Relaxed structures from a DFT study of one Li atom on free-standing monolayer 1T-HfS2 with two S vacancies, one in each face and as close as they can be

They can include metastable forms and reference structures, such as a clean host or a free molecule. Learned potentials proposed many of the starting structures, and made any amorphous part.

A slab (Hf16LiS30, net moment 1 μB), relaxed in r2SCAN+rVV10:
47
Lattice="14.5334 0 0 -7.2667 12.5863 0 0 0 17" pbc="T T F"
S 4.652 2.676 6.395
S 0.863 2.529 6.534
S 11.79 2.573 6.502
S 9.961 5.739 6.495
S -0.926 5.757 6.492
S 2.746 5.778 6.487
S 6.392 5.769 6.544
S -2.737 8.932 6.477
S 0.914 8.933 6.488
S 8.122 8.929 6.45
S -4.633 12.066 6.535
S -0.893 12.079 6.504
S 8.205 2.619 6.567
S 4.557 9.017 6.585
S 2.789 12.042 6.622
Hf 2.921 1.693 7.712
Hf 13.511 1.688 7.941
Hf 0.91 4.728 7.903
Hf -4.5 7.814 7.881
Hf 2.694 7.84 7.939
Hf 6.32 7.833 7.949
Hf -0.912 7.864 7.905
Hf 8.198 10.874 7.875
Hf -2.693 11.029 7.915
Hf 6.42 1.575 8.009
Hf 9.971 1.568 8.05
Hf 8.181 4.686 8.015
Hf -2.753 4.769 7.957
Hf 4.571 4.772 7.975
Hf 0.873 11.008 7.967
Hf 4.412 10.958 8.18
S 4.455 0.552 9.326
S 2.716 3.603 9.308
S 11.885 0.535 9.435
S -0.88 3.64 9.388
S 6.355 3.681 9.437
S 10.014 3.695 9.44
S -2.732 6.842 9.411
S 0.888 6.793 9.366
S 4.533 6.824 9.444
S 8.196 6.835 9.434
S -4.588 10.013 9.397
S -0.951 9.955 9.376
S 6.41 9.991 9.441
S 8.159 0.503 9.49
S 2.669 9.921 9.505
Li 8.197 8.889 10.605

A slab (Hf16LiS30, net moment 1 μB), relaxed in r2SCAN+rVV10:
47
Lattice="14.5334 0 0 -7.2667 12.5863 0 0 0 17" pbc="T T F"
S 4.633 2.666 6.516
S -4.575 12.056 6.502
S -0.886 12.097 6.522
S 0.847 2.568 6.575
S -0.938 5.744 6.592
S 9.974 5.739 6.595
S 2.748 5.756 6.55
S -2.745 8.881 6.56
S 0.903 8.912 6.589
S 8.164 8.9 6.575
S 8.228 2.64 6.665
S 11.825 2.591 6.656
S 6.384 5.778 6.656
S 4.54 8.98 6.683
S 2.782 12.044 6.701
Hf 2.826 1.643 7.763
Hf -6.222 10.898 7.942
Hf -2.67 10.992 7.917
Hf 6.417 1.601 8.045
Hf 0.923 4.747 8.005
Hf -0.918 7.85 7.995
Hf 2.686 7.801 8.016
Hf 10.006 7.797 8.033
Hf 0.84 11.01 8.021
Hf 9.986 1.572 8.131
Hf -0.948 1.757 8.085
Hf 4.572 4.748 8.077
Hf 8.191 4.73 8.14
Hf 11.773 4.776 8.083
Hf 6.361 7.863 8.075
Hf 4.304 10.875 8.29
S 4.47 0.533 9.397
S 2.705 3.569 9.394
S -0.956 9.961 9.439
S 6.431 10.112 9.387
S 8.152 0.502 9.525
S 11.945 0.487 9.458
S -0.853 3.664 9.545
S 6.346 3.652 9.542
S -2.707 6.845 9.512
S 0.888 6.798 9.463
S 4.531 6.821 9.511
S 8.187 6.859 9.53
S -4.536 10.052 9.491
S 10.012 3.672 9.559
S 2.602 9.891 9.627
Li -4.694 12.256 10.497

A slab (Hf16LiS30, net moment 1 μB), relaxed in r2SCAN+rVV10:
47
Lattice="14.5334 0 0 -7.2667 12.5863 0 0 0 17" pbc="T T F"
S 0.891 2.571 6.613
S 11.779 2.6 6.63
S 4.617 2.668 6.593
S -0.931 5.756 6.606
S 2.759 5.77 6.595
S 9.956 5.75 6.613
S -2.749 8.905 6.605
S 0.912 8.92 6.629
S 8.138 8.905 6.629
S -4.597 12.077 6.613
S -0.893 12.094 6.595
S 8.184 2.633 6.702
S 6.371 5.774 6.701
S 4.549 8.985 6.748
S 2.787 12.038 6.749
Hf 2.864 1.657 7.89
Hf -0.95 1.802 8.034
Hf 0.924 4.761 8.024
Hf -0.922 7.861 8.018
Hf -6.184 10.866 8.033
Hf -2.685 11.01 8.023
Hf 6.402 1.576 8.146
Hf 9.964 1.595 8.125
Hf 4.563 4.76 8.145
Hf 11.764 4.781 8.073
Hf 2.678 7.804 8.075
Hf 6.361 7.835 8.123
Hf 10.019 7.802 8.072
Hf 0.828 11.008 8.074
Hf 8.184 4.727 8.178
Hf 4.285 10.867 8.339
S 4.463 0.535 9.464
S 11.941 0.521 9.487
S 2.693 3.602 9.464
S -0.87 3.662 9.54
S -2.703 6.833 9.53
S 0.873 6.796 9.498
S -0.948 9.948 9.497
S -4.533 10.005 9.539
S 6.42 10.081 9.486
S 8.169 0.51 9.578
S 6.355 3.672 9.596
S 10.025 3.674 9.572
S 4.524 6.824 9.577
S 8.192 6.849 9.571
S 2.6 9.895 9.688
Li 6.666 12.238 10.407

A slab (Hf16LiS30, net moment 1 μB), relaxed in r2SCAN+rVV10:
47
Lattice="14.5334 0 0 -7.2667 12.5863 0 0 0 17" pbc="T T F"
S 11.589 2.675 6.248
S 1.031 2.693 6.329
S 4.623 2.641 6.501
S 8.019 2.643 6.488
S 9.826 5.811 6.501
S -0.907 5.881 6.455
S 2.768 5.811 6.58
S 6.293 5.733 6.657
S 8.059 8.846 6.736
S -2.808 8.918 6.676
S 0.934 8.925 6.676
S -0.944 11.994 6.685
S 4.557 8.84 6.768
S -4.857 12.003 6.911
S 2.958 12.004 6.895
Hf -0.973 2.068 7.442
Hf -2.791 4.844 7.744
Hf 2.897 1.701 7.812
Hf 9.748 1.694 7.792
Hf 0.908 4.814 7.93
Hf -0.925 7.861 8.048
Hf 6.325 1.525 8.127
Hf 4.514 4.737 8.117
Hf 8.102 4.742 8.07
Hf 9.969 7.751 8.12
Hf -2.775 10.954 8.14
Hf 0.877 10.968 8.139
Hf 2.645 7.749 8.174
Hf 6.327 7.678 8.266
Hf 4.479 10.622 8.342
Hf 8.161 10.611 8.34
S 6.317 12.446 8.362
S -0.996 3.6 9.286
S 2.597 3.559 9.404
S 10.07 3.595 9.367
S 4.425 0.585 9.474
S 8.24 0.597 9.478
S 6.332 3.637 9.526
S -2.712 6.697 9.514
S 0.793 6.737 9.546
S 8.22 6.666 9.645
S -0.947 9.942 9.559
S 4.442 6.675 9.67
S -4.53 9.862 9.707
S 2.642 9.89 9.725
S 6.317 9.678 9.807
Li 11.82 4.637 10.752

A slab (Hf16LiS30, net moment 1 μB), relaxed in r2SCAN+rVV10:
47
Lattice="14.5334 0 0 -7.2667 12.5863 0 0 0 17" pbc="T T F"
Li 11.916 0.33 6.47
S 11.624 2.694 7.111
S 1.07 2.807 7.145
S 4.64 2.731 7.317
S 8.017 2.713 7.317
S 2.762 5.849 7.434
S 9.892 5.821 7.407
S -0.944 5.852 7.382
S 6.317 5.778 7.502
S 4.529 8.849 7.531
S 8.084 8.843 7.499
S -2.807 8.945 7.485
S 0.896 8.945 7.512
S -0.952 12.046 7.475
S 2.855 12.03 7.638
S -4.818 12.092 7.64
Hf -0.893 2.198 8.294
Hf 2.936 1.764 8.633
S 6.236 12.407 8.554
Hf 9.693 1.746 8.659
Hf -2.809 4.878 8.824
Hf 0.941 4.889 8.841
Hf 6.313 1.591 8.941
Hf 8.116 4.785 8.942
Hf -0.958 7.882 8.897
Hf -2.786 11.021 8.917
Hf 4.53 4.79 8.961
Hf 2.635 7.805 9.005
Hf 9.985 7.794 8.959
Hf 8.174 10.667 8.995
Hf 0.801 10.986 8.973
Hf 6.319 7.726 9.087
Hf 4.427 10.628 9.084
S -0.945 3.609 10.195
S 10.027 3.594 10.233
S 4.417 0.615 10.287
S 8.218 0.604 10.296
S 2.631 3.603 10.251
S 6.329 3.68 10.379
S -2.724 6.808 10.39
S 0.796 6.821 10.415
S -0.995 9.996 10.38
S 4.459 6.761 10.5
S 8.186 6.757 10.481
S 6.327 9.866 10.505
S -4.579 9.962 10.464
S 2.619 9.967 10.53

A slab (Hf16LiS30, net moment 1 μB), relaxed in r2SCAN+rVV10:
47
Lattice="14.5334 0 0 -7.2667 12.5863 0 0 0 17" pbc="T T F"
Li 9.788 1.365 6.229
S 1.035 2.742 7.327
S 11.518 2.708 7.419
S 4.655 2.68 7.502
S -0.969 5.873 7.534
S 8.097 2.63 7.566
S 9.887 5.831 7.601
S 2.759 5.851 7.576
S 6.333 5.753 7.662
S 4.558 8.908 7.729
S -2.82 8.966 7.688
S 0.909 8.983 7.688
S -0.941 12.047 7.696
S 8.085 8.895 7.753
S -4.86 12.057 7.908
S 2.883 12.129 7.924
Hf -0.95 2.115 8.469
Hf 2.937 1.744 8.822
Hf 0.91 4.872 8.938
Hf 11.723 4.863 9.002
Hf 9.693 1.749 9.137
Hf 4.538 4.775 9.1
Hf 8.127 4.783 9.141
Hf 2.645 7.824 9.143
Hf -0.955 7.895 9.064
Hf -2.774 11.026 9.148
Hf 6.332 1.578 9.175
Hf 6.323 7.723 9.245
Hf 9.984 7.795 9.172
Hf 0.838 11.008 9.191
Hf 4.477 10.686 9.315
Hf 8.162 10.67 9.345
S 6.314 12.501 9.39
S -0.931 3.599 10.318
S 2.612 3.614 10.387
S 4.405 0.622 10.507
S 10.019 3.708 10.548
S 0.815 6.795 10.537
S 8.145 0.559 10.64
S 6.309 3.699 10.556
S 4.44 6.74 10.635
S -2.705 6.818 10.568
S -0.982 9.982 10.576
S 8.182 6.753 10.669
S -4.544 9.937 10.72
S 2.66 9.95 10.711
S 6.293 9.735 10.771

A slab (Hf16LiS30, net moment 1 μB), relaxed in r2SCAN+rVV10:
47
Lattice="14.5334 0 0 -7.2667 12.5863 0 0 0 17" pbc="T T F"
Li 9.936 1.495 6.345
S 4.654 2.665 7.508
S 0.84 2.529 7.642
S -0.936 5.743 7.604
S 9.977 5.734 7.622
S 2.742 5.77 7.595
S -2.741 8.905 7.578
S 0.911 8.94 7.599
S 8.135 8.934 7.586
S -4.636 12.066 7.621
S -0.872 12.089 7.61
S 8.247 2.593 7.714
S 11.746 2.553 7.657
S 6.388 5.781 7.658
S 4.553 9.013 7.702
S 2.791 12.097 7.75
Hf 2.904 1.679 8.817
Hf 0.907 4.725 9.022
Hf 2.7 7.831 9.042
Hf -0.922 7.858 9.008
Hf 8.231 10.862 9.042
Hf -2.723 11.007 8.998
Hf 6.389 1.565 9.137
Hf 13.525 1.678 9.081
Hf -2.748 4.792 9.104
Hf 4.575 4.763 9.089
Hf 8.178 4.756 9.141
Hf -4.511 7.821 9.053
Hf 6.348 7.851 9.111
Hf 0.841 10.99 9.094
Hf 4.435 10.932 9.31
Hf 9.964 1.581 9.367
S 4.45 0.54 10.422
S 2.714 3.592 10.415
S -0.877 3.638 10.513
S 6.364 3.676 10.542
S -2.714 6.85 10.55
S 0.893 6.797 10.468
S 8.195 6.85 10.539
S -4.552 10.007 10.486
S -0.963 9.955 10.481
S 6.415 10.017 10.519
S 11.903 0.519 10.595
S 10.004 3.737 10.611
S 4.52 6.822 10.551
S 2.663 9.929 10.604
S 8.124 0.486 10.655

A slab (Hf16LiS30, net moment 1 μB), relaxed in r2SCAN+rVV10:
47
Lattice="14.5334 0 0 -7.2667 12.5863 0 0 0 17" pbc="T T F"
Li 0.7 0.32 6.472
S 0.997 2.688 7.108
S 11.55 2.8 7.14
S 4.605 2.708 7.312
S 7.981 2.725 7.313
S -0.968 5.847 7.376
S 2.728 5.816 7.402
S 9.859 5.845 7.428
S 6.303 5.774 7.497
S 4.537 8.839 7.498
S 8.09 8.845 7.53
S -2.81 8.94 7.507
S 0.895 8.938 7.48
S -0.96 12.041 7.471
S -4.77 12.024 7.636
S 2.908 12.086 7.638
Hf -1.02 2.195 8.291
Hf 9.685 1.76 8.629
S 6.385 12.404 8.564
Hf 2.927 1.742 8.653
Hf 0.896 4.872 8.819
Hf 11.681 4.886 8.834
Hf 6.308 1.587 8.936
Hf 4.504 4.781 8.936
Hf -0.954 7.877 8.892
Hf 0.873 11.016 8.912
Hf 8.091 4.786 8.955
Hf 2.636 7.788 8.956
Hf 9.985 7.801 9
Hf 4.447 10.662 8.996
Hf -2.714 10.98 8.969
Hf 6.302 7.72 9.085
Hf 8.194 10.623 9.086
S -0.97 3.607 10.191
S 2.594 3.589 10.23
S 9.99 3.6 10.246
S 4.403 0.6 10.291
S 8.203 0.61 10.282
S 6.292 3.676 10.374
S -2.709 6.817 10.41
S 0.81 6.803 10.385
S -0.917 9.991 10.375
S 4.434 6.752 10.478
S 8.163 6.756 10.496
S 6.294 9.859 10.505
S -4.53 9.961 10.528
S 2.665 9.957 10.462
